Relaxed structures from a DFT study of a vacancy of Te in free-standing monolayer GaTe

They can include metastable forms and reference structures, such as a clean host or a free molecule. Learned potentials proposed many of the starting structures, and made any amorphous part.

A slab (Ga72Te71, charge +2), relaxed in rev-vdW-DF2:
143
Lattice="24.6431 0 0 -12.3216 21.3416 0 0 0 21" pbc="T T F"
Te 0 2.372 7.999
Te 4.153 2.361 7.953
Te 8.231 2.371 8.003
Te 12.321 2.372 8.013
Te 16.412 2.371 8.004
Te 20.49 2.361 7.953
Te 6.175 5.937 8.01
Te 10.273 5.931 8.011
Te 14.369 5.931 8.012
Te 18.467 5.937 8.01
Te -2.068 5.973 7.954
Te 2.067 5.974 7.953
Te -4.115 9.5 8.004
Te 0 9.51 7.99
Te 4.115 9.5 8.003
Te 8.219 9.489 8.011
Te 12.321 9.485 8.014
Te 16.424 9.489 8.011
Te -6.161 13.042 8.013
Te -2.055 13.048 8.008
Te 2.054 13.048 8.008
Te 6.161 13.042 8.013
Te 10.267 13.036 8.011
Te 14.376 13.036 8.011
Te -8.206 16.585 8.003
Te -4.103 16.595 8.007
Te 0 16.599 8.008
Te 4.102 16.595 8.008
Te 8.205 16.585 8.003
Te 12.321 16.582 8.009
Te -10.236 20.122 7.953
Te -6.14 20.144 7.99
Te 6.139 20.144 7.99
Te 10.235 20.122 7.954
Te -2.048 20.154 8.007
Te 2.048 20.154 8.008
Ga 2.097 3.582 9.124
Ga 22.546 3.582 9.126
Ga 12.321 21.292 9.125
Ga -0.001 7.143 9.235
Ga -8.19 21.327 9.235
Ga 8.189 21.328 9.235
Ga 8.229 -0.001 9.285
Ga 12.321 0.001 9.296
Ga 16.413 -0.001 9.286
Ga 6.194 3.566 9.271
Ga 10.279 3.566 9.296
Ga 14.363 3.566 9.297
Ga 18.449 3.566 9.27
Ga 4.131 7.139 9.27
Ga 8.235 7.126 9.295
Ga 12.321 7.12 9.3
Ga 16.407 7.127 9.296
Ga 20.512 7.139 9.271
Ga -2.061 10.685 9.286
Ga 2.06 10.685 9.286
Ga 6.174 10.677 9.297
Ga 10.273 10.668 9.3
Ga 14.37 10.668 9.3
Ga 18.469 10.677 9.297
Ga -4.108 14.227 9.296
Ga 0 14.232 9.293
Ga 4.107 14.227 9.296
Ga 8.216 14.214 9.297
Ga 12.321 14.203 9.295
Ga 16.427 14.213 9.296
Ga -6.152 17.772 9.285
Ga -2.051 17.783 9.293
Ga 2.05 17.783 9.293
Ga 6.152 17.772 9.286
Ga 10.258 17.751 9.27
Ga 14.384 17.751 9.27
Ga 2.462 3.793 11.556
Ga 22.181 3.793 11.557
Ga 12.322 20.869 11.555
Ga 8.226 -0.002 11.744
Ga 16.417 -0.002 11.745
Ga 6.221 3.585 11.735
Ga 18.421 3.585 11.735
Ga 0 7.141 11.69
Ga 4.161 7.153 11.735
Ga 20.481 7.154 11.735
Ga -2.058 10.682 11.745
Ga 2.057 10.682 11.745
Ga 10.261 17.718 11.735
Ga 14.381 17.718 11.735
Ga -6.154 17.776 11.744
Ga 6.153 17.776 11.745
Ga -8.191 21.328 11.69
Ga 8.19 21.328 11.69
Ga 12.321 0 11.755
Ga 10.279 3.567 11.756
Ga 14.363 3.567 11.756
Ga 8.241 7.13 11.755
Ga 12.321 7.12 11.76
Ga 16.401 7.13 11.755
Ga 6.175 10.676 11.756
Ga 10.273 10.668 11.759
Ga 14.37 10.668 11.76
Ga 18.467 10.676 11.756
Ga -4.107 14.228 11.755
Ga 0 14.231 11.752
Ga 4.107 14.228 11.755
Ga 8.217 14.213 11.756
Ga 12.321 14.196 11.755
Ga 16.426 14.213 11.756
Ga -2.051 17.783 11.752
Ga 2.05 17.783 11.752
Te 4.099 2.357 13.018
Te 8.219 2.367 13.04
Te 12.321 2.37 13.043
Te 16.424 2.367 13.041
Te 20.543 2.357 13.018
Te -2.037 5.93 13.018
Te 2.037 5.929 13.018
Te 6.17 5.934 13.033
Te 10.271 5.929 13.047
Te 14.371 5.929 13.047
Te 18.473 5.934 13.033
Te -4.106 9.492 13.041
Te 0 9.471 13.017
Te 4.105 9.491 13.041
Te 8.217 9.488 13.047
Te 12.321 9.485 13.047
Te 16.426 9.488 13.047
Te -6.159 13.043 13.043
Te -2.052 13.04 13.037
Te 2.051 13.04 13.037
Te 6.159 13.043 13.043
Te 10.266 13.039 13.047
Te 14.376 13.039 13.047
Te -8.208 16.598 13.04
Te -4.108 16.602 13.037
Te 0 16.599 13.039
Te 4.108 16.602 13.037
Te 8.208 16.598 13.041
Te 12.321 16.588 13.033
Te -10.259 20.17 13.018
Te -6.173 20.163 13.017
Te -2.057 20.155 13.037
Te 2.056 20.155 13.037
Te 6.173 20.163 13.017
Te 10.259 20.17 13.017

A slab (Ga128Te127, charge +2), relaxed in r2SCAN+rVV10:
255
Lattice="32.5154 0 0 -16.2577 28.1592 0 0 0 21" pbc="T T F"
Te 0 2.347 8.048
Te 4.109 2.336 7.983
Te 8.147 2.347 8.04
Te 24.368 2.347 8.04
Te 28.407 2.336 7.984
Te -2.045 5.91 7.984
Te 2.045 5.91 7.983
Te 6.113 5.877 8.043
Te 26.401 5.877 8.044
Te -4.074 9.403 8.04
Te 0 9.412 8.025
Te 4.074 9.403 8.04
Te -2.035 12.916 8.048
Te 2.034 12.917 8.048
Te -12.184 23.45 8.04
Te 12.184 23.45 8.04
Te 16.257 23.446 8.043
Te -8.121 23.459 8.048
Te 8.121 23.459 8.048
Te -14.194 26.953 7.984
Te -10.14 26.974 8.024
Te -6.087 26.983 8.048
Te 6.087 26.983 8.048
Te 10.139 26.974 8.024
Te 14.194 26.953 7.984
Te 12.2 2.347 8.056
Te 16.258 2.347 8.059
Te 20.315 2.347 8.054
Te 10.172 5.871 8.051
Te 14.229 5.868 8.058
Te 18.286 5.868 8.058
Te 22.343 5.871 8.051
Te 8.137 9.394 8.051
Te 12.198 9.389 8.057
Te 16.258 9.388 8.059
Te 20.317 9.389 8.057
Te 24.377 9.394 8.051
Te -6.101 12.912 8.056
Te 6.101 12.912 8.056
Te 10.164 12.909 8.058
Te 14.226 12.906 8.059
Te 18.289 12.906 8.059
Te 22.352 12.909 8.058
Te -8.129 16.426 8.059
Te -4.066 16.429 8.058
Te 0 16.43 8.056
Te 4.066 16.429 8.058
Te 8.129 16.426 8.059
Te 12.193 16.423 8.058
Te 16.258 16.421 8.057
Te 20.323 16.423 8.058
Te -10.158 19.94 8.054
Te -6.095 19.944 8.058
Te -2.032 19.946 8.058
Te 2.032 19.946 8.058
Te 6.095 19.944 8.058
Te 10.158 19.94 8.054
Te 14.223 19.935 8.051
Te 18.292 19.935 8.051
Te -4.061 23.464 8.055
Te 0 23.466 8.058
Te 4.061 23.464 8.056
Te -2.03 26.986 8.058
Te 2.03 26.986 8.058
Ga 2.079 3.547 9.145
Ga 30.437 3.546 9.147
Ga 16.257 28.106 9.146
Ga 0 7.068 9.246
Ga -12.169 28.145 9.246
Ga 12.168 28.146 9.246
Ga 8.148 -0.002 9.3
Ga 12.202 0.001 9.318
Ga 16.258 0.002 9.323
Ga 20.313 0.001 9.319
Ga 24.367 -0.002 9.3
Ga 6.129 3.528 9.282
Ga 10.181 3.529 9.313
Ga 14.232 3.525 9.322
Ga 18.284 3.525 9.322
Ga 22.334 3.529 9.314
Ga 26.386 3.528 9.282
Ga 12.206 7.046 9.32
Ga 16.258 7.045 9.323
Ga 20.31 7.048 9.321
Ga 4.088 7.064 9.282
Ga 8.156 7.056 9.311
Ga 24.359 7.056 9.312
Ga 28.427 7.065 9.282
Ga -2.04 10.578 9.3
Ga 2.04 10.578 9.3
Ga 6.114 10.573 9.313
Ga 10.174 10.566 9.321
Ga 14.23 10.562 9.323
Ga 18.285 10.562 9.323
Ga 22.341 10.566 9.321
Ga 26.401 10.573 9.313
Ga -4.069 14.087 9.319
Ga 0 14.089 9.315
Ga 4.069 14.087 9.319
Ga 8.136 14.082 9.322
Ga 12.198 14.077 9.323
Ga 16.258 14.074 9.323
Ga 20.318 14.077 9.323
Ga 24.379 14.082 9.322
Ga -6.098 17.599 9.323
Ga -2.033 17.602 9.321
Ga 2.033 17.602 9.321
Ga 6.098 17.599 9.323
Ga 10.162 17.592 9.322
Ga 14.225 17.586 9.32
Ga 18.291 17.586 9.32
Ga 22.353 17.592 9.322
Ga -8.125 21.111 9.318
Ga -4.063 21.118 9.321
Ga 0 21.119 9.322
Ga 4.063 21.118 9.321
Ga 8.125 21.111 9.318
Ga 12.19 21.098 9.313
Ga 16.257 21.088 9.311
Ga 20.324 21.097 9.313
Ga -10.149 24.624 9.3
Ga -6.089 24.635 9.315
Ga -2.03 24.639 9.321
Ga 2.03 24.639 9.321
Ga 6.089 24.635 9.315
Ga 10.149 24.624 9.3
Ga 14.216 24.606 9.282
Ga 18.299 24.607 9.282
Ga 2.449 3.761 11.535
Ga 30.066 3.761 11.536
Ga 16.258 27.676 11.535
Ga 8.143 -0.002 11.727
Ga 12.199 0.001 11.746
Ga 20.316 0.001 11.746
Ga 24.372 -0.002 11.728
Ga 6.155 3.547 11.716
Ga 10.18 3.531 11.741
Ga 22.335 3.531 11.742
Ga 26.359 3.547 11.716
Ga 12.206 7.046 11.748
Ga 20.309 7.048 11.749
Ga 0 7.066 11.67
Ga 4.117 7.077 11.716
Ga 8.161 7.059 11.74
Ga 24.353 7.059 11.74
Ga 28.397 7.078 11.716
Ga -2.037 10.573 11.728
Ga 2.037 10.573 11.728
Ga 6.115 10.571 11.742
Ga 10.174 10.567 11.749
Ga 22.341 10.567 11.749
Ga 26.4 10.571 11.742
Ga -4.068 14.084 11.746
Ga 0 14.086 11.743
Ga 4.068 14.084 11.746
Ga -2.033 17.601 11.749
Ga 2.033 17.601 11.749
Ga 14.225 17.585 11.748
Ga 18.291 17.585 11.748
Ga -8.127 21.114 11.746
Ga -4.063 21.118 11.749
Ga 0 21.119 11.75
Ga 4.063 21.118 11.749
Ga 8.127 21.114 11.746
Ga 12.192 21.098 11.742
Ga 16.257 21.081 11.74
Ga 20.322 21.098 11.741
Ga -10.152 24.628 11.727
Ga -6.091 24.636 11.743
Ga -2.03 24.639 11.749
Ga 2.031 24.639 11.749
Ga 6.091 24.636 11.743
Ga 10.151 24.628 11.728
Ga 14.219 24.574 11.716
Ga 18.296 24.574 11.716
Ga -12.17 28.146 11.67
Ga 12.17 28.146 11.671
Ga 16.258 0.002 11.751
Ga 14.231 3.525 11.751
Ga 18.285 3.525 11.751
Ga 16.258 7.045 11.751
Ga 14.23 10.562 11.752
Ga 18.286 10.562 11.752
Ga 8.136 14.081 11.751
Ga 12.198 14.077 11.751
Ga 16.258 14.075 11.752
Ga 20.318 14.077 11.751
Ga 24.38 14.081 11.751
Ga -6.098 17.599 11.751
Ga 6.098 17.599 11.751
Ga 10.163 17.593 11.751
Ga 22.352 17.593 11.751
Te 4.052 2.332 12.981
Te 8.129 2.344 13
Te 12.192 2.347 13.009
Te 16.258 2.347 13.016
Te 20.323 2.346 13.014
Te 24.386 2.344 13
Te 28.462 2.332 12.981
Te -2.014 5.864 12.981
Te 2.013 5.863 12.981
Te 6.104 5.871 12.993
Te 10.166 5.868 13.012
Te 14.227 5.868 13.016
Te 18.288 5.868 13.016
Te 22.349 5.868 13.012
Te 26.411 5.871 12.993
Te -4.062 9.389 13
Te 0 9.368 12.978
Te 4.062 9.389 13
Te 8.133 9.39 13.012
Te 12.195 9.388 13.014
Te 16.258 9.387 13.017
Te 20.32 9.388 13.016
Te 24.382 9.39 13.012
Te -6.096 12.905 13.009
Te -2.031 12.901 13.004
Te 2.03 12.901 13.004
Te 6.096 12.905 13.009
Te 10.163 12.907 13.016
Te 14.226 12.906 13.017
Te 18.289 12.906 13.017
Te 22.353 12.907 13.016
Te -8.129 16.426 13.016
Te -4.064 16.424 13.013
Te 0 16.424 13.011
Te 4.064 16.424 13.013
Te 8.129 16.426 13.016
Te 12.194 16.424 13.016
Te 16.258 16.424 13.014
Te 20.322 16.424 13.016
Te -10.162 19.948 13.014
Te -6.098 19.947 13.013
Te -2.033 19.946 13.013
Te 2.033 19.946 13.013
Te 6.098 19.947 13.013
Te 10.161 19.947 13.014
Te 14.224 19.941 13.012
Te 18.291 19.941 13.012
Te -12.19 23.467 12.999
Te -8.133 23.471 13.004
Te -4.067 23.467 13.012
Te 0 23.466 13.013
Te 4.067 23.467 13.011
Te 8.133 23.471 13.005
Te 12.19 23.467 13
Te 16.257 23.457 12.993
Te -14.219 27.004 12.98
Te -10.177 26.995 12.978
Te -6.103 26.987 13.004
Te -2.034 26.987 13.013
Te 2.034 26.987 13.013
Te 6.102 26.987 13.004
Te 10.176 26.995 12.978
Te 14.218 27.004 12.979

A slab (Ga72Te71, charge +1, net moment 1 μB), relaxed in rev-vdW-DF2:
143
Lattice="24.6431 0 0 -12.3216 21.3416 0 0 0 21" pbc="T T F"
Te 0 2.372 7.854
Te 4.139 2.355 8.062
Te 8.222 2.37 8.113
Te 12.322 2.372 8.13
Te 16.421 2.37 8.114
Te 20.504 2.355 8.063
Te 6.172 5.935 8.099
Te 10.272 5.928 8.124
Te 14.372 5.928 8.125
Te 18.471 5.935 8.1
Te -2.054 5.966 8.062
Te 2.054 5.966 8.062
Te -4.109 9.493 8.112
Te 0 9.512 8.087
Te 4.109 9.493 8.112
Te 8.216 9.487 8.123
Te 12.322 9.484 8.128
Te 16.427 9.487 8.124
Te -6.161 13.041 8.127
Te -2.055 13.048 8.12
Te 2.055 13.048 8.12
Te 6.161 13.041 8.126
Te 10.266 13.037 8.122
Te 14.377 13.037 8.122
Te -8.208 16.592 8.11
Te -4.103 16.595 8.12
Te 0 16.6 8.124
Te 4.103 16.595 8.12
Te 8.208 16.592 8.11
Te 12.322 16.584 8.096
Te -10.236 20.134 8.06
Te -6.138 20.143 8.086
Te 6.138 20.143 8.087
Te 10.236 20.134 8.06
Te -2.048 20.155 8.121
Te 2.048 20.155 8.121
Ga 0 0.049 9.174
Ga -2.011 3.534 9.182
Ga 2.011 3.534 9.182
Ga -8.186 21.325 9.349
Ga 8.186 21.325 9.349
Ga 12.322 0 9.407
Ga 6.17 3.566 9.37
Ga 10.269 3.56 9.406
Ga 14.374 3.56 9.406
Ga 18.473 3.566 9.371
Ga 0 7.149 9.352
Ga 4.12 7.118 9.369
Ga 8.222 7.118 9.398
Ga 12.321 7.115 9.409
Ga 16.421 7.118 9.398
Ga 20.523 7.118 9.37
Ga -2.053 10.678 9.392
Ga 2.053 10.678 9.392
Ga 6.164 10.671 9.404
Ga 10.269 10.669 9.407
Ga 14.374 10.669 9.407
Ga 18.479 10.671 9.404
Ga -4.107 14.228 9.405
Ga 0 14.23 9.404
Ga 4.107 14.228 9.405
Ga 8.216 14.224 9.402
Ga 12.322 14.217 9.395
Ga 16.427 14.224 9.403
Ga -6.155 17.781 9.391
Ga -2.052 17.784 9.404
Ga 2.052 17.784 9.404
Ga 6.155 17.781 9.391
Ga 10.27 17.769 9.366
Ga 14.373 17.769 9.366
Ga -4.101 21.338 9.392
Ga 4.101 21.338 9.393
Ga 0 -0.001 11.655
Ga -2.014 3.543 11.667
Ga 2.012 3.542 11.668
Ga 6.141 3.569 11.829
Ga 18.501 3.569 11.829
Ga 0 7.13 11.806
Ga 4.109 7.094 11.828
Ga 20.534 7.095 11.828
Ga -2.05 10.669 11.85
Ga 2.05 10.669 11.85
Ga -6.162 17.79 11.849
Ga 6.162 17.79 11.849
Ga 10.286 17.789 11.824
Ga 14.358 17.789 11.824
Ga -8.202 21.337 11.803
Ga 8.203 21.337 11.804
Ga 8.21 -0.001 11.85
Ga 12.321 0 11.864
Ga 16.433 -0.001 11.85
Ga 10.259 3.559 11.865
Ga 14.384 3.559 11.865
Ga 8.217 7.116 11.856
Ga 12.321 7.114 11.866
Ga 16.426 7.116 11.857
Ga -6.158 10.663 11.863
Ga 6.158 10.663 11.862
Ga 10.268 10.67 11.865
Ga 14.375 10.67 11.865
Ga -4.107 14.228 11.862
Ga 0 14.228 11.861
Ga 4.107 14.228 11.862
Ga 8.22 14.232 11.861
Ga 12.322 14.222 11.853
Ga 16.423 14.232 11.861
Ga -2.054 17.786 11.862
Ga 2.054 17.786 11.862
Te 4 2.378 13.047
Te 20.643 2.378 13.047
Te -2.008 5.841 13.05
Te 2.008 5.841 13.05
Te -10.321 20.237 13.048
Te 10.321 20.237 13.049
Te 8.179 2.371 13.128
Te 12.321 2.372 13.142
Te 16.464 2.371 13.129
Te 6.145 5.92 13.123
Te 10.262 5.927 13.144
Te 14.381 5.928 13.144
Te 18.498 5.92 13.124
Te -4.089 9.457 13.128
Te 0 9.467 13.127
Te 4.089 9.457 13.127
Te 8.21 9.481 13.143
Te 12.321 9.485 13.146
Te 16.433 9.481 13.143
Te -6.162 13.042 13.14
Te -2.054 13.035 13.138
Te 2.054 13.035 13.138
Te 6.162 13.042 13.14
Te 10.27 13.047 13.141
Te 14.373 13.047 13.142
Te -8.23 16.628 13.126
Te -4.115 16.604 13.137
Te 0 16.6 13.142
Te 4.115 16.604 13.137
Te 8.23 16.628 13.125
Te 12.322 16.615 13.12
Te -6.18 20.167 13.126
Te -2.062 20.16 13.139
Te 2.062 20.16 13.139
Te 6.18 20.167 13.126

A slab (Ga128Te127, charge +1, net moment 1 μB), relaxed in r2SCAN+rVV10:
255
Lattice="32.5154 0 0 -16.2577 28.1592 0 0 0 21" pbc="T T F"
Te 0 2.348 7.872
Te 4.093 2.334 8.068
Te 8.138 2.346 8.135
Te 24.377 2.346 8.135
Te 28.422 2.334 8.068
Te -2.035 5.901 8.067
Te 2.035 5.9 8.067
Te 6.111 5.875 8.121
Te 26.404 5.875 8.121
Te -4.069 9.396 8.134
Te 0 9.419 8.1
Te 4.069 9.396 8.134
Te -2.036 12.919 8.149
Te 2.036 12.919 8.149
Te 16.258 23.447 8.119
Te -12.187 23.456 8.132
Te -8.12 23.457 8.149
Te 8.12 23.457 8.149
Te 12.187 23.456 8.133
Te -14.198 26.964 8.065
Te -10.134 26.97 8.1
Te -6.085 26.984 8.149
Te 6.085 26.983 8.15
Te 10.134 26.97 8.1
Te 14.198 26.964 8.065
Te 12.197 2.349 8.166
Te 16.258 2.349 8.175
Te 20.319 2.349 8.166
Te 10.17 5.869 8.158
Te 14.228 5.868 8.175
Te 18.287 5.868 8.175
Te 22.346 5.869 8.158
Te 8.135 9.393 8.157
Te 12.197 9.388 8.174
Te 16.258 9.387 8.18
Te 20.319 9.388 8.174
Te 24.38 9.392 8.157
Te -6.1 12.909 8.164
Te 6.099 12.909 8.164
Te 10.164 12.908 8.173
Te 14.226 12.905 8.179
Te 18.289 12.905 8.179
Te 22.352 12.908 8.173
Te -8.13 16.425 8.172
Te -4.066 16.43 8.166
Te 0 16.432 8.164
Te 4.066 16.43 8.166
Te 8.13 16.426 8.173
Te 12.193 16.422 8.173
Te 16.258 16.421 8.173
Te 20.322 16.422 8.172
Te -10.16 19.942 8.163
Te -6.095 19.944 8.166
Te -2.032 19.947 8.169
Te 2.032 19.947 8.169
Te 6.095 19.944 8.166
Te 10.16 19.942 8.164
Te 14.223 19.936 8.156
Te 18.292 19.936 8.155
Te -4.06 23.464 8.164
Te 0 23.466 8.17
Te 4.06 23.464 8.164
Te -2.029 26.987 8.167
Te 2.029 26.987 8.167
Ga 0 0.049 9.169
Ga -1.989 3.498 9.179
Ga 1.99 3.498 9.18
Ga 0 7.072 9.331
Ga -12.167 28.144 9.329
Ga 12.168 28.144 9.329
Ga 12.198 0 9.423
Ga 16.258 0.001 9.433
Ga 20.318 0 9.424
Ga 6.102 3.527 9.366
Ga 10.163 3.523 9.416
Ga 14.226 3.522 9.435
Ga 18.289 3.522 9.434
Ga 22.352 3.523 9.416
Ga 26.413 3.527 9.366
Ga 4.073 7.042 9.365
Ga 8.138 7.045 9.407
Ga 12.197 7.042 9.432
Ga 16.258 7.042 9.44
Ga 20.318 7.042 9.432
Ga 24.377 7.045 9.407
Ga 28.442 7.042 9.365
Ga -6.1 10.561 9.415
Ga -2.033 10.57 9.391
Ga 2.033 10.57 9.391
Ga 6.1 10.561 9.415
Ga 10.165 10.562 9.431
Ga 14.227 10.56 9.441
Ga 18.288 10.56 9.441
Ga 22.35 10.562 9.431
Ga -8.131 14.079 9.432
Ga -4.067 14.084 9.422
Ga 0 14.084 9.415
Ga 4.067 14.085 9.422
Ga 8.131 14.079 9.433
Ga 12.194 14.078 9.438
Ga 16.258 14.077 9.44
Ga 20.321 14.078 9.438
Ga -10.162 17.597 9.432
Ga -6.097 17.6 9.431
Ga -2.033 17.601 9.428
Ga 2.033 17.601 9.429
Ga 6.097 17.6 9.431
Ga 10.162 17.597 9.432
Ga 14.225 17.593 9.43
Ga 18.29 17.593 9.43
Ga -8.126 21.115 9.422
Ga -4.064 21.119 9.428
Ga 0 21.12 9.431
Ga 4.064 21.119 9.429
Ga 8.126 21.116 9.422
Ga 12.194 21.114 9.414
Ga 16.258 21.105 9.405
Ga 20.321 21.114 9.413
Ga -10.153 24.634 9.39
Ga -6.093 24.638 9.416
Ga -2.031 24.64 9.429
Ga 2.031 24.64 9.429
Ga 6.093 24.638 9.416
Ga 10.153 24.634 9.391
Ga 14.228 24.628 9.363
Ga 18.287 24.628 9.363
Ga -8.121 28.155 9.392
Ga 8.121 28.155 9.392
Ga -2.02 3.525 11.618
Ga 2.019 3.523 11.619
Ga 16.258 28.117 11.605
Ga 8.121 0 11.819
Ga 12.189 0.001 11.85
Ga 20.326 0.001 11.85
Ga 24.395 0 11.819
Ga 6.072 3.531 11.794
Ga 10.144 3.521 11.843
Ga 22.372 3.521 11.843
Ga 26.443 3.531 11.794
Ga 4.064 7.017 11.793
Ga 8.13 7.04 11.834
Ga 24.386 7.04 11.834
Ga 28.452 7.018 11.793
Ga 0 7.053 11.754
Ga -6.09 10.546 11.842
Ga 6.09 10.546 11.842
Ga -2.028 10.555 11.818
Ga 2.028 10.555 11.818
Ga -4.063 14.077 11.848
Ga 0 14.076 11.842
Ga 4.063 14.077 11.848
Ga -12.202 21.129 11.84
Ga -8.131 21.122 11.848
Ga 8.131 21.122 11.848
Ga 12.202 21.13 11.841
Ga 16.258 21.114 11.832
Ga -10.164 24.646 11.817
Ga -6.1 24.642 11.842
Ga 6.101 24.642 11.843
Ga 10.165 24.646 11.818
Ga 14.245 24.645 11.791
Ga 18.271 24.644 11.791
Ga -12.185 28.156 11.751
Ga 12.185 28.156 11.751
Ga 16.258 0.001 11.859
Ga 14.22 3.521 11.862
Ga 18.295 3.521 11.861
Ga 12.192 7.04 11.859
Ga 16.258 7.04 11.867
Ga 20.324 7.039 11.859
Ga 10.16 10.559 11.858
Ga 14.225 10.559 11.868
Ga 18.29 10.559 11.867
Ga 22.355 10.559 11.858
Ga -8.127 14.075 11.859
Ga 8.127 14.075 11.86
Ga 12.193 14.079 11.865
Ga 16.258 14.079 11.867
Ga 20.322 14.079 11.865
Ga -10.164 17.602 11.859
Ga -6.097 17.6 11.857
Ga -2.033 17.599 11.855
Ga 2.033 17.599 11.855
Ga 6.097 17.6 11.858
Ga 10.164 17.602 11.859
Ga 14.225 17.599 11.857
Ga 18.29 17.599 11.857
Ga -4.066 21.12 11.855
Ga 0 21.12 11.858
Ga 4.066 21.121 11.856
Ga -2.034 24.641 11.856
Ga 2.034 24.642 11.856
Te 3.951 2.349 12.989
Te 28.565 2.349 12.989
Te -1.98 5.778 12.992
Te 1.98 5.777 12.992
Te -14.277 27.071 12.991
Te 14.278 27.072 12.991
Te 8.08 2.345 13.08
Te 12.173 2.347 13.111
Te 16.258 2.347 13.12
Te 20.343 2.347 13.111
Te 24.436 2.345 13.08
Te 6.074 5.854 13.074
Te 10.146 5.863 13.108
Te 14.22 5.865 13.124
Te 18.295 5.865 13.124
Te 22.37 5.862 13.108
Te 26.442 5.854 13.074
Te -4.039 9.349 13.079
Te 4.04 9.348 13.079
Te 0 9.357 13.069
Te 8.118 9.376 13.107
Te 12.187 9.383 13.123
Te 16.258 9.385 13.128
Te 20.328 9.383 13.123
Te 24.398 9.376 13.107
Te -6.087 12.89 13.109
Te -2.029 12.888 13.097
Te 2.029 12.888 13.097
Te 6.087 12.89 13.109
Te 10.157 12.903 13.123
Te 14.224 12.907 13.128
Te 18.291 12.907 13.128
Te 22.358 12.903 13.122
Te -8.129 16.426 13.118
Te -4.064 16.42 13.115
Te 0 16.418 13.111
Te 4.064 16.421 13.115
Te 8.129 16.426 13.119
Te 12.194 16.43 13.122
Te 16.258 16.432 13.121
Te 20.321 16.431 13.122
Te -2.034 19.946 13.117
Te 2.034 19.946 13.117
Te -10.171 19.962 13.109
Te -6.102 19.95 13.115
Te 6.102 19.951 13.115
Te 10.171 19.962 13.109
Te 14.229 19.959 13.106
Te 18.287 19.959 13.106
Te -12.214 23.504 13.079
Te -8.144 23.479 13.097
Te -4.073 23.471 13.112
Te 0 23.469 13.117
Te 4.073 23.471 13.112
Te 8.145 23.479 13.097
Te 12.214 23.504 13.079
Te 16.258 23.488 13.073
Te -10.191 27.002 13.068
Te -6.116 26.993 13.098
Te -2.039 26.989 13.116
Te 2.039 26.989 13.117
Te 6.116 26.993 13.098
Te 10.191 27.003 13.068
